Relaxed structures: P63/mmc Nb2GaC(0001) on Fddd TiSi2(001)

7 cells of Nb2GaC(0001) on 3 of TiSi2(001), with [1-540] along [010]; the film is strained by +0.0% and −0.5% in the plane and +0.3% along its normal. The learned potential PET-MAD placed the film on the substrate, for up to three pairs of terminations. DFT then relaxed up to 6 Å on each side of the interface, with the rest of the substrate held and the rest of the film rigid, and the same atoms of each slab alone.

The interface (14 C, 14 Ga, 28 Nb, 36 Si and 18 Ti atoms), relaxed in r2SCAN+rVV10:
110
Lattice="7.1139 4.1312 0 -7.1555 4.1312 0 0 0 38.4" pbc="T T F"
Si -2.375 1.488 7.094
Si 2.381 1.488 7.094
Si -0.024 2.642 7.096
Ti -2.403 4.13 7.072
Ti 2.353 4.13 7.072
Ti 7.11 4.13 7.072
Si -0.018 5.619 7.094
Si -2.423 6.773 7.096
Si 2.333 6.773 7.096
Si 0.021 1.376 9.203
Si -2.422 2.752 9.202
Si 2.334 2.752 9.202
Ti -4.778 4.131 9.175
Ti -0.022 4.131 9.175
Ti 4.735 4.131 9.175
Si -2.378 5.507 9.203
Si 2.378 5.507 9.203
Si -0.065 6.883 9.202
Ti -1.2 2.065 11.31
Ti 3.556 2.065 11.31
Si -3.562 3.47 11.308
Si 1.195 3.47 11.308
Si 5.951 3.47 11.308
Si -5.997 4.792 11.308
Si -1.241 4.792 11.308
Si 3.515 4.792 11.308
Ti 1.157 6.197 11.31
Ti -3.574 2.07 13.423
Ti 1.169 2.063 13.425
Si -5.937 3.459 13.408
Si -3.613 4.8 13.438
Si 1.167 4.775 13.429
Si 5.855 4.806 13.411
Ti -1.218 6.19 13.399
Si -1.163 3.458 13.453
Si 3.573 3.467 13.451
Ti -0.013 0.039 15.482
Si -0.002 5.478 15.492
Si -2.417 6.811 15.533
Si -2.369 1.424 15.621
Si 2.418 1.433 15.57
Si -0.045 2.688 15.627
Ti -2.394 4.117 15.593
Si 2.31 6.899 15.556
Ti 2.376 4.15 15.653
Si -0.041 6.862 17.421
Ti 4.664 3.975 17.639
Ti -4.838 4.217 17.648
Ti 0.163 4.149 17.676
Si -0.176 1.143 17.808
Si -2.172 5.367 17.826
Si 2.348 2.696 17.861
Si -2.386 2.813 17.89
Si 2.34 5.779 17.878
Nb -0.004 6.828 19.939
Nb 1.07 1.565 20.02
Nb 5.163 5.128 20.029
Nb -3.111 6.282 20.015
Nb -4.05 3.228 20.075
Nb -1.086 3.939 20.087
Nb 2.033 4.446 20.077
C 5.474 3.313 21.232
C -0.646 2.144 21.287
C 2.398 2.718 21.333
C -5.777 3.876 21.25
C -2.742 4.496 21.295
C 0.342 5.096 21.275
C 3.422 5.641 21.298
Nb -0.285 0.344 22.482
Nb -2.352 2.717 22.533
Nb 0.689 3.316 22.508
Nb 3.781 3.901 22.494
Nb -4.415 5.068 22.494
Nb -1.352 5.693 22.503
Nb 1.691 6.255 22.512
Ga 1.047 1.542 24.671
Ga -4.058 3.313 24.671
Ga -1.003 3.903 24.671
Ga 2.052 4.493 24.671
Ga 5.106 5.083 24.671
Ga -3.054 6.264 24.671
Ga 0.001 6.854 24.671
Nb -0.308 0.36 26.837
Nb -2.359 2.72 26.837
Nb 0.696 3.31 26.837
Nb 3.751 3.901 26.837
Nb -4.409 5.081 26.837
Nb -1.354 5.671 26.837
Nb 1.7 6.261 26.837
C -0.659 2.128 28.067
C 2.396 2.718 28.067
C 5.45 3.308 28.067
C -5.764 3.898 28.067
C -2.71 4.488 28.067
C 0.345 5.079 28.067
C 3.4 5.669 28.067
Nb 1.043 1.538 29.294
Nb -4.062 3.309 29.294
Nb -1.007 3.899 29.294
Nb 2.048 4.489 29.294
Nb 5.103 5.079 29.294
Nb -3.057 6.259 29.294
Nb -0.003 6.85 29.294
Ga -0.305 0.358 31.398
Ga -2.355 2.719 31.398
Ga 0.7 3.309 31.398
Ga 3.755 3.899 31.398
Ga -4.405 5.079 31.398
Ga -1.351 5.669 31.398
Ga 1.704 6.26 31.398

The strained slab of P63/mmc Nb2GaC(0001) alone (14 C, 14 Ga and 28 Nb atoms), relaxed in r2SCAN+rVV10:
56
Lattice="7.1139 4.1312 0 -7.1555 4.1312 0 0 0 25.6" pbc="T T F"
Nb 1.043 1.539 7.138
Nb -4.062 3.31 7.138
Nb -1.007 3.9 7.138
Nb 2.048 4.49 7.138
Nb 5.102 5.08 7.138
Nb -3.058 6.261 7.138
Nb -0.003 6.851 7.138
C -0.646 2.129 8.288
C 2.409 2.719 8.288
C 5.464 3.309 8.288
C -5.751 3.9 8.288
C -2.696 4.49 8.288
C 0.358 5.08 8.288
C 3.413 5.67 8.288
Nb -0.284 0.358 9.532
Nb -2.334 2.719 9.532
Nb 0.72 3.309 9.532
Nb 3.775 3.899 9.532
Nb -4.385 5.08 9.532
Nb -1.33 5.67 9.532
Nb 1.725 6.26 9.532
Ga 1.057 1.545 11.712
Ga -4.048 3.315 11.712
Ga -0.993 3.905 11.712
Ga 2.062 4.495 11.712
Ga 5.117 5.086 11.712
Ga -3.043 6.266 11.712
Ga 0.011 6.856 11.712
Nb -0.298 0.362 13.879
Nb -2.349 2.723 13.879
Nb 0.706 3.313 13.879
Nb 3.761 3.903 13.879
Nb -4.399 5.083 13.879
Nb -1.344 5.673 13.879
Nb 1.711 6.264 13.879
C -0.649 2.13 15.108
C 2.406 2.72 15.108
C 5.461 3.31 15.108
C -5.754 3.901 15.108
C -2.699 4.491 15.108
C 0.355 5.081 15.108
C 3.41 5.671 15.108
Nb 1.054 1.54 16.335
Nb -4.052 3.311 16.335
Nb -0.997 3.901 16.335
Nb 2.058 4.491 16.335
Nb 5.113 5.081 16.335
Nb -3.047 6.262 16.335
Nb 0.007 6.852 16.335
Ga -0.294 0.36 18.439
Ga -2.345 2.721 18.439
Ga 0.71 3.311 18.439
Ga 3.765 3.901 18.439
Ga -4.395 5.082 18.439
Ga -1.34 5.672 18.439
Ga 1.714 6.262 18.439
